Relaxed structures: Fm-3m KBr(110) on F-43m ThNiSn(110)

3 cells of KBr(110) on 3 of ThNiSn(110), with [1-1-2] along [1-1-2]; the film is strained by −0.1% and −0.1% in the plane and +0.1% along its normal. The learned potential PET-MAD placed the film on the substrate, for up to three pairs of terminations. DFT then relaxed up to 6 Å on each side of the interface, with the rest of the substrate held and the rest of the film rigid, and the same atoms of each slab alone.

The interface (24 Br, 24 K, 30 Ni, 30 Sn and 30 Th atoms), relaxed in r2SCAN+rVV10:
138
Lattice="4.6261 6.5422 0 -9.2521 6.5422 0 0 0 53.76" pbc="T T F"
Sn -6.945 6.664 6.764
Sn -2.319 6.664 6.764
Sn 2.307 6.664 6.764
Th -2.319 3.347 6.879
Th 2.307 3.347 6.879
Th -2.319 9.889 6.879
Ni -0.005 1.612 7.021
Ni -4.631 8.154 7.021
Ni -0.005 8.154 7.021
Th -0.003 0.032 9.095
Sn -4.626 3.307 9.133
Sn 0 3.307 9.133
Ni -2.317 4.887 9.118
Ni 2.309 4.887 9.118
Th -4.629 6.574 9.095
Th -0.003 6.575 9.095
Sn -4.626 9.849 9.133
Ni -2.317 11.429 9.118
Ni 0 1.636 11.441
Th -2.313 3.271 11.441
Th 2.313 3.271 11.441
Sn -6.939 6.542 11.441
Sn -2.313 6.542 11.441
Sn 2.313 6.542 11.441
Ni -4.626 8.178 11.441
Ni 0 8.178 11.441
Th -2.313 9.813 11.441
Th 0 0 13.754
Sn -4.626 3.271 13.754
Sn 0 3.271 13.754
Ni -6.939 4.907 13.754
Ni -2.313 4.907 13.754
Ni 2.313 4.907 13.754
Th -4.626 6.542 13.754
Th 0 6.542 13.754
Sn -4.626 9.813 13.754
Ni 0 1.636 16.067
Th -2.313 3.271 16.067
Th 2.313 3.271 16.067
Sn -6.939 6.542 16.067
Sn -2.313 6.542 16.067
Sn 2.313 6.542 16.067
Ni -4.626 8.178 16.067
Ni 0 8.178 16.067
Th -2.313 9.813 16.067
Th 0 0 18.38
Sn -4.626 3.271 18.38
Sn 0 3.271 18.38
Ni -6.939 4.907 18.38
Ni -2.313 4.907 18.38
Ni 2.313 4.907 18.38
Th -4.626 6.542 18.38
Th 0 6.542 18.38
Sn -4.626 9.813 18.38
Ni 0 1.636 20.693
Th -2.313 3.271 20.693
Th 2.313 3.271 20.693
Sn -6.939 6.542 20.693
Sn -2.313 6.542 20.693
Sn 2.313 6.542 20.693
Ni -4.626 8.178 20.693
Ni 0 8.178 20.693
Th -2.313 9.813 20.693
Th 0 0 23.006
Sn -4.626 3.271 23.006
Sn 0 3.271 23.006
Ni -6.939 4.907 23.006
Ni -2.313 4.907 23.006
Ni 2.313 4.907 23.006
Th -4.626 6.542 23.006
Th 0 6.542 23.006
Sn -4.626 9.813 23.006
Th -2.297 3.291 25.331
Th 2.306 3.306 25.329
Sn -6.955 6.571 25.273
Sn -2.3 6.581 25.33
Ni -4.635 8.12 25.331
Th -2.306 9.825 25.321
Ni 0.003 1.566 25.363
Sn 2.286 6.572 25.359
Ni 0.011 8.089 25.381
Ni -2.353 11.426 27.32
Ni 2.328 4.911 27.399
Ni -2.339 4.993 27.402
Th -4.703 6.615 27.528
Th 0.034 0.054 27.602
Sn -4.62 3.439 27.607
Sn -4.62 9.846 27.636
Sn 0.029 3.363 27.688
Th -0.052 6.597 27.734
Br 2.438 6.148 29.721
Br -6.821 6.45 30.042
K -2.317 2.714 30.224
Br -0.688 7.496 30.813
K -4.524 10.783 30.849
K -3.575 6.42 30.914
K 0.609 5.463 32.909
Br -2.585 4.273 33.091
K -7.242 7.59 33.074
K -1.022 9.659 33.106
Br 3.703 6.43 33.206
Br -4.15 8.621 33.17
K -1.769 2.094 35.391
Br 1.315 3.184 35.391
Br -6.395 5.365 35.391
K -3.311 6.455 35.391
Br -0.227 7.546 35.391
K -4.853 10.817 35.391
Br -2.54 4.275 37.707
K 0.544 5.365 37.707
Br 3.628 6.455 37.707
K -7.166 7.546 37.707
Br -4.082 8.636 37.707
K -0.998 9.726 37.707
K -1.769 2.094 40.024
Br 1.315 3.184 40.024
Br -6.395 5.365 40.024
K -3.311 6.455 40.024
Br -0.227 7.546 40.024
K -4.853 10.817 40.024
Br -2.54 4.275 42.34
K 0.544 5.365 42.34
Br 3.628 6.455 42.34
K -7.166 7.546 42.34
Br -4.082 8.636 42.34
K -0.998 9.726 42.34
K -1.761 2.095 44.702
Br 1.321 3.188 44.664
Br -6.39 5.369 44.664
K -3.304 6.456 44.702
Br -0.221 7.55 44.664
K -4.846 10.818 44.702
Br -2.534 4.275 46.935
K 0.547 5.366 46.877
Br 3.634 6.456 46.935
K -7.163 7.546 46.877
Br -4.077 8.637 46.935
K -0.995 9.727 46.877

The strained slab of Fm-3m KBr(110) alone (24 Br and 24 K atoms), relaxed in r2SCAN+rVV10:
48
Lattice="4.6261 6.5422 0 -9.2521 6.5422 0 0 0 30.24" pbc="T T F"
Br 1.323 3.179 7.046
K -1.771 2.092 7.111
Br -6.392 5.351 7.053
K -3.322 6.451 7.108
Br -0.229 7.545 7.052
K -4.851 10.817 7.115
Br -2.546 4.275 9.329
K 0.544 5.36 9.285
Br 3.626 6.453 9.331
K -7.162 7.54 9.283
Br -4.082 8.632 9.33
K -0.994 9.716 9.295
K -1.772 2.09 11.65
Br 1.312 3.18 11.65
Br -6.398 5.361 11.65
K -3.314 6.451 11.65
Br -0.229 7.541 11.65
K -4.856 10.812 11.65
Br -2.543 4.27 13.967
K 0.542 5.361 13.967
Br 3.626 6.451 13.967
K -7.169 7.541 13.967
Br -4.085 8.632 13.967
K -1 9.722 13.967
K -1.772 2.09 16.283
Br 1.312 3.18 16.283
Br -6.398 5.361 16.283
K -3.314 6.451 16.283
Br -0.229 7.541 16.283
K -4.856 10.812 16.283
Br -2.543 4.27 18.6
K 0.542 5.361 18.6
Br 3.626 6.451 18.6
K -7.169 7.541 18.6
Br -4.085 8.632 18.6
K -1 9.722 18.6
Br 1.318 3.184 20.923
Br -6.393 5.364 20.923
Br -0.224 7.545 20.923
K -1.764 2.091 20.962
K -3.306 6.452 20.962
K -4.848 10.814 20.962
K 0.544 5.361 23.136
K -7.166 7.542 23.136
K -0.998 9.723 23.136
Br -2.537 4.271 23.195
Br 3.631 6.451 23.195
Br -4.079 8.632 23.195
